Relaxed structures from a DFT study of Ru vacancy in RuSi (Pm-3m)

They can include metastable forms and reference structures, such as a clean host or a free molecule. Learned potentials proposed many of the starting structures, and made any amorphous part.

A periodic cell (Ru53Si54), relaxed in r2SCAN:
107
Lattice="8.7413 8.7413 0 8.7413 0 8.7413 8.7413 -8.7413 0" pbc="T T T"
Ru 2.917 -2.916 -0.001
Ru 5.829 -2.914 -0.001
Ru 11.655 -2.914 -0.001
Ru 2.91 -0.001 -0.001
Ru 5.827 -0.001 -0.001
Ru 8.742 -0.001 -0.001
Ru 11.658 -0.001 -0.001
Ru 14.575 -0.001 -0.001
Ru 2.917 2.915 -0.001
Ru 5.83 2.912 -0.001
Ru 11.656 2.913 -0.001
Ru 5.827 5.825 -0.001
Si 10.119 -7.366 1.376
Si 13.113 -4.372 1.449
Si 16.108 -1.377 1.375
Si 16.107 1.375 1.375
Si 13.113 4.37 1.449
Si 10.118 7.365 1.375
Si 7.28 -4.38 1.462
Si 10.205 -4.38 1.462
Si 4.364 -1.463 1.462
Si 7.285 -1.458 1.456
Si 10.2 -1.458 1.456
Si 13.121 -1.463 1.462
Si 4.364 1.462 1.462
Si 7.285 1.456 1.456
Si 10.2 1.456 1.456
Si 13.121 1.462 1.462
Si 7.28 4.378 1.462
Si 10.205 4.378 1.462
Ru 8.742 -5.827 2.915
Ru 11.654 -5.83 2.911
Ru 5.831 -2.913 2.911
Ru 8.742 -2.914 2.912
Ru 11.654 -2.913 2.911
Ru 14.571 -2.913 2.912
Ru 2.917 -0.001 2.915
Ru 5.829 -0.001 2.912
Ru 8.742 -0.001 2.915
Ru 11.656 -0.001 2.912
Ru 14.568 -0.001 2.915
Ru 17.484 -0.001 2.908
Ru 5.83 2.911 2.911
Ru 8.742 2.912 2.912
Ru 11.654 2.911 2.911
Ru 14.571 2.911 2.911
Ru 8.742 5.825 2.914
Ru 11.655 5.828 2.912
Si 13.113 -7.293 4.37
Si 10.192 -4.372 4.37
Si 13.113 -4.372 4.37
Si 16.034 -4.372 4.37
Si 7.28 -1.463 4.378
Si 10.205 -1.463 4.378
Si 13.113 -1.45 4.37
Si 16.021 -1.463 4.362
Si 18.946 -1.463 4.362
Si 13.113 1.448 4.37
Si 7.28 1.462 4.378
Si 10.205 1.462 4.378
Si 16.021 1.462 4.362
Si 18.946 1.462 4.362
Si 10.192 4.37 4.37
Si 13.113 4.37 4.37
Si 16.034 4.37 4.37
Si 13.113 7.291 4.37
Ru 14.571 -5.83 5.828
Ru 8.742 -2.916 5.825
Ru 11.654 -2.913 5.829
Ru 14.572 -2.913 5.829
Ru 17.483 -2.914 5.827
Ru 20.395 -2.913 5.829
Ru 5.827 -0.001 5.825
Ru 8.742 -0.001 5.831
Ru 11.658 -0.001 5.825
Ru 14.57 -0.001 5.827
Ru 17.483 -0.001 5.825
Ru 20.397 -0.001 5.827
Ru 8.742 2.915 5.825
Ru 11.655 2.911 5.828
Ru 14.572 2.911 5.829
Ru 17.483 2.912 5.827
Ru 20.395 2.911 5.829
Ru 14.571 5.828 5.829
Si 13.113 -4.371 7.291
Si 16.021 -4.38 7.278
Si 18.946 -4.38 7.278
Si 13.105 -1.463 7.278
Si 16.027 -1.458 7.283
Si 18.941 -1.458 7.283
Si 21.862 -1.463 7.278
Si 13.105 1.462 7.278
Si 16.026 1.456 7.283
Si 18.941 1.456 7.283
Si 21.863 1.462 7.278
Si 13.113 4.37 7.291
Si 16.021 4.378 7.278
Si 18.946 4.378 7.278
Si 16.108 -7.367 7.365
Si 10.119 -1.377 7.364
Si 10.118 1.375 7.364
Si 16.107 7.364 7.364
Ru 14.568 -5.827 8.74
Ru 17.484 -5.833 8.74
Ru 17.484 -2.916 8.74
Ru 17.484 2.915 8.74
Ru 17.484 5.832 8.74

A periodic cell (Ru53Si54), relaxed in r2SCAN:
107
Lattice="8.7413 8.7413 0 8.7413 0 8.7413 8.7413 -8.7413 0" pbc="T T T"
Ru 5.744 0.038 0.037
Ru 11.703 0.024 0.022
Ru 14.732 0.012 0.011
Ru 14.564 2.919 0.004
Ru 8.749 2.966 0.006
Ru 8.729 0.062 0.06
Ru 10.098 -7.762 0.978
Si 3.861 1.152 1.151
Si 7.28 -4.352 1.446
Si 4.329 -1.444 1.438
Si 16.235 1.426 1.424
Si 7.293 4.372 1.449
Si 10.288 7.368 1.396
Si 10.208 -4.416 1.479
Si 13.121 -4.411 1.458
Si 10.2 -1.454 1.451
Si 7.27 -1.437 1.462
Si 13.122 -1.449 1.455
Si 7.235 1.477 1.476
Si 10.203 1.465 1.464
Si 13.148 1.454 1.452
Si 10.194 4.382 1.451
Si 13.114 4.36 1.454
Si 16 -1.497 1.554
Ru 11.698 -5.845 2.895
Ru 5.823 -2.917 2.898
Ru 8.749 -2.902 2.903
Ru 11.661 -2.924 2.894
Ru 14.566 -2.909 2.91
Ru 5.842 -0.001 2.946
Ru 11.656 -0.007 2.911
Ru 14.564 0.006 2.918
Ru 5.888 2.943 2.941
Ru 8.774 2.913 2.912
Ru 11.665 2.9 2.899
Ru 14.571 2.908 2.906
Ru 17.477 2.932 2.931
Ru 8.757 5.831 2.894
Ru 11.651 5.809 2.902
Ru 8.749 0.007 2.965
Ru 20.395 -0.039 3.03
Ru 17.457 -0.011 3.078
Si 13.121 -7.283 4.329
Si 10.224 -4.41 4.33
Si 13.099 -4.423 4.318
Si 7.269 -1.451 4.336
Si 18.949 1.48 4.324
Si 13.099 4.334 4.333
Si 16.043 4.33 4.329
Si 16.025 -4.379 4.361
Si 10.199 -1.467 4.353
Si 13.127 -1.465 4.359
Si 16.018 -1.454 4.394
Si 18.931 -1.48 4.402
Si 16.022 1.447 4.388
Si 7.293 1.451 4.37
Si 10.194 1.452 4.38
Si 13.114 1.455 4.359
Si 10.205 4.362 4.361
Si 13.106 7.283 4.357
Ru 14.566 -5.831 5.831
Ru 11.673 -2.956 5.784
Ru 8.738 -2.935 5.805
Ru 14.566 -2.916 5.824
Ru 17.482 -2.923 5.817
Ru 11.654 -0.017 5.821
Ru 14.55 -0.003 5.848
Ru 23.316 -0.006 5.845
Ru 8.757 2.895 5.829
Ru 11.651 2.903 5.808
Ru 14.565 2.899 5.823
Ru 17.49 2.905 5.838
Ru 20.402 2.895 5.817
Ru 11.652 5.818 5.817
Ru 14.54 5.792 5.79
Ru 8.733 -0.027 5.941
Ru 17.468 -0.007 5.916
Ru 20.406 -0.007 5.877
Si 15.905 7.145 7.143
Si 16.001 -7.186 7.243
Si 10.331 -1.566 7.174
Si 13.127 -4.381 7.275
Si 16.018 -4.345 7.287
Si 18.931 -4.338 7.26
Si 21.84 -1.457 7.283
Si 16.001 -1.448 7.292
Si 18.942 -1.441 7.298
Si 13.07 1.44 7.296
Si 16.011 1.463 7.303
Si 18.941 1.452 7.286
Si 21.864 1.457 7.291
Si 16.011 4.337 7.289
Si 13.106 4.358 7.282
Si 18.94 4.355 7.273
Si 13.024 -1.374 7.366
Si 10.288 1.397 7.366
Si 17.344 8.497 8.496
Ru 17.457 -5.662 8.729
Ru 20.395 -5.71 8.701
Ru 11.654 -2.919 8.723
Ru 14.55 -2.892 8.737
Ru 20.406 -2.863 8.734
Ru 23.316 -2.895 8.734
Ru 17.468 -2.824 8.733
Ru 14.583 2.947 8.739
Ru 20.397 2.912 8.734
Ru 17.474 5.943 8.713

A periodic cell (Ru53Si54), relaxed in r2SCAN:
107
Lattice="8.7413 8.7413 0 8.7413 0 8.7413 8.7413 -8.7413 0" pbc="T T T"
Ru 2.955 -2.855 0.011
Ru 8.706 0.039 0.037
Ru 11.692 0.039 0.037
Ru 8.701 5.886 0.011
Ru 10.199 -7.845 0.894
Si 4.137 1.385 1.383
Si 16.258 1.387 1.385
Si 7.303 4.38 1.433
Si 10.199 4.387 1.426
Si 13.095 4.38 1.433
Si 7.293 -4.379 1.458
Si 10.199 -4.413 1.479
Si 13.104 -4.379 1.458
Si 4.397 -1.493 1.53
Si 10.199 -1.455 1.464
Si 16 -1.493 1.53
Si 7.277 -1.446 1.454
Si 13.12 -1.446 1.453
Si 7.25 1.461 1.459
Si 10.199 1.463 1.461
Si 13.147 1.461 1.459
Si 10.198 7.277 1.459
Ru 11.666 -5.821 2.918
Ru 5.832 -2.929 2.9
Ru 8.749 -2.905 2.89
Ru 11.649 -2.906 2.89
Ru 14.566 -2.928 2.9
Ru 5.825 -0.006 2.906
Ru 8.744 -0.002 2.938
Ru 11.653 -0.003 2.938
Ru 14.572 -0.006 2.906
Ru 5.836 2.904 2.902
Ru 8.75 2.908 2.906
Ru 11.647 2.907 2.906
Ru 14.562 2.903 2.902
Ru 17.473 2.92 2.919
Ru 8.753 5.819 2.911
Ru 11.645 5.819 2.911
Ru 17.475 -0.022 3.044
Ru 20.405 -0.022 3.045
Si 10.199 -4.392 4.347
Si 13.061 -4.395 4.345
Si 16.029 -4.413 4.326
Si 7.292 -1.463 4.345
Si 13.106 -1.463 4.346
Si 18.94 1.48 4.327
Si 13.11 4.328 4.326
Si 16.077 4.346 4.345
Si 13.104 -7.281 4.36
Si 16.038 -1.455 4.371
Si 18.94 -1.476 4.409
Si 7.303 1.435 4.378
Si 10.199 1.428 4.386
Si 13.095 1.435 4.378
Si 16.035 1.46 4.36
Si 10.199 4.361 4.359
Si 13.1 7.287 4.371
Si 10.199 -1.446 4.468
Ru 14.566 -5.839 5.811
Ru 11.685 -2.963 5.777
Ru 14.614 -2.953 5.787
Ru 17.491 -2.924 5.815
Ru 14.577 -0.017 5.826
Ru 8.753 2.913 5.818
Ru 11.645 2.913 5.818
Ru 14.573 2.902 5.811
Ru 17.49 2.892 5.834
Ru 20.39 2.892 5.834
Ru 11.648 5.817 5.815
Ru 14.525 5.789 5.787
Ru 17.454 5.779 5.777
Ru 14.562 8.725 5.826
Ru 8.701 0.013 5.884
Ru 11.696 0.013 5.885
Ru 17.478 -0.011 5.895
Ru 20.402 -0.011 5.896
Si 13.205 -1.617 7.123
Si 15.934 7.124 7.122
Si 16.001 -7.21 7.246
Si 13.138 1.532 7.246
Si 13.106 -4.394 7.276
Si 16.038 -4.368 7.285
Si 18.94 -4.33 7.264
Si 16.033 -1.455 7.284
Si 21.847 -1.455 7.284
Si 18.94 -1.444 7.295
Si 10.199 1.461 7.275
Si 16.018 1.455 7.293
Si 18.94 1.465 7.285
Si 21.861 1.455 7.293
Si 16.033 4.347 7.276
Si 13.1 4.373 7.285
Si 18.94 4.469 7.293
Si 11.712 -0.345 8.394
Si 17.424 8.397 8.395
Ru 14.572 -5.833 8.733
Ru 17.475 -5.695 8.718
Ru 20.405 -5.695 8.718
Ru 14.577 -2.914 8.723
Ru 17.478 -2.844 8.728
Ru 20.402 -2.844 8.728
Ru 14.405 -0.008 8.731
Ru 23.475 -0.008 8.731
Ru 14.567 2.908 8.733
Ru 17.485 2.94 8.737
Ru 20.395 2.94 8.737
Ru 14.562 5.828 8.723

A periodic cell (Ru53Si54), relaxed in r2SCAN:
107
Lattice="8.7413 8.7413 0 8.7413 0 8.7413 8.7413 -8.7413 0" pbc="T T T"
Ru 5.79 0.025 0.024
Ru 8.751 0.042 0.04
Ru 11.704 0.025 0.024
Ru 14.71 0.006 0.004
Ru 10.194 -7.899 0.841
Si 3.962 1.19 1.188
Si 4.367 -1.443 1.449
Si 16.204 1.443 1.441
Si 7.307 4.379 1.432
Si 10.199 4.378 1.432
Si 13.117 4.364 1.449
Si 7.296 -4.364 1.451
Si 10.212 -4.426 1.477
Si 13.124 -4.407 1.463
Si 10.207 -1.458 1.457
Si 13.12 -1.45 1.455
Si 15.985 -1.513 1.546
Si 7.285 -1.443 1.459
Si 7.254 1.476 1.474
Si 10.21 1.463 1.461
Si 13.144 1.456 1.454
Si 10.227 7.273 1.533
Ru 8.738 -5.813 2.927
Ru 11.696 -5.841 2.899
Ru 5.827 -2.923 2.896
Ru 8.754 -2.905 2.88
Ru 11.657 -2.918 2.889
Ru 14.564 -2.916 2.913
Ru 5.851 -0.004 2.936
Ru 8.761 0 2.95
Ru 11.664 -0.005 2.925
Ru 14.574 0 2.913
Ru 5.878 2.932 2.93
Ru 8.774 2.912 2.91
Ru 11.666 2.903 2.902
Ru 14.575 2.903 2.902
Ru 8.753 5.823 2.905
Ru 11.652 5.808 2.905
Ru 17.472 -0.015 3.031
Ru 20.414 -0.037 3.02
Si 13.124 -7.277 4.333
Si 10.226 -4.401 4.339
Si 13.063 -4.391 4.348
Si 16.008 -4.393 4.346
Si 7.285 -1.457 4.335
Si 18.953 1.478 4.313
Si 13.113 4.331 4.33
Si 16.066 4.343 4.341
Si 10.188 -1.475 4.426
Si 13.109 -1.469 4.366
Si 18.941 -1.475 4.409
Si 16.03 -1.449 4.383
Si 7.307 1.434 4.377
Si 10.199 1.433 4.377
Si 13.116 1.45 4.363
Si 16.037 1.452 4.376
Si 10.208 4.361 4.359
Si 13.109 7.285 4.356
Ru 14.564 -5.826 5.823
Ru 11.669 -2.952 5.788
Ru 14.578 -2.916 5.823
Ru 17.481 -2.927 5.812
Ru 11.662 -0.01 5.848
Ru 14.564 -0.005 5.835
Ru 23.306 -0.011 5.838
Ru 8.753 2.907 5.821
Ru 11.652 2.906 5.807
Ru 14.568 2.897 5.816
Ru 17.495 2.883 5.835
Ru 20.398 2.89 5.822
Ru 11.645 5.814 5.814
Ru 14.515 5.787 5.785
Ru 17.44 5.767 5.765
Ru 8.712 -0.016 5.92
Ru 17.477 -0.015 5.888
Ru 20.405 -0.01 5.875
Si 15.925 7.104 7.102
Si 15.984 -7.193 7.227
Si 13.109 -4.374 7.271
Si 16.03 -4.357 7.291
Si 18.941 -4.33 7.265
Si 13.139 -1.457 7.283
Si 16.028 -1.452 7.288
Si 21.843 -1.458 7.282
Si 18.946 -1.445 7.295
Si 10.226 1.534 7.271
Si 13.108 1.451 7.297
Si 16.026 1.46 7.296
Si 18.948 1.459 7.282
Si 21.861 1.457 7.29
Si 16.026 4.338 7.282
Si 13.109 4.358 7.283
Si 18.93 4.427 7.265
Si 10.755 -0.87 7.871
Si 17.228 8.478 8.475
Ru 14.575 -5.827 8.74
Ru 17.472 -5.708 8.725
Ru 20.414 -5.72 8.703
Ru 11.663 -2.893 8.731
Ru 14.564 -2.905 8.735
Ru 17.477 -2.852 8.724
Ru 20.406 -2.865 8.73
Ru 23.307 -2.902 8.729
Ru 14.593 2.938 8.735
Ru 20.405 2.926 8.735
Ru 17.502 2.952 8.739
Ru 17.455 5.924 8.722
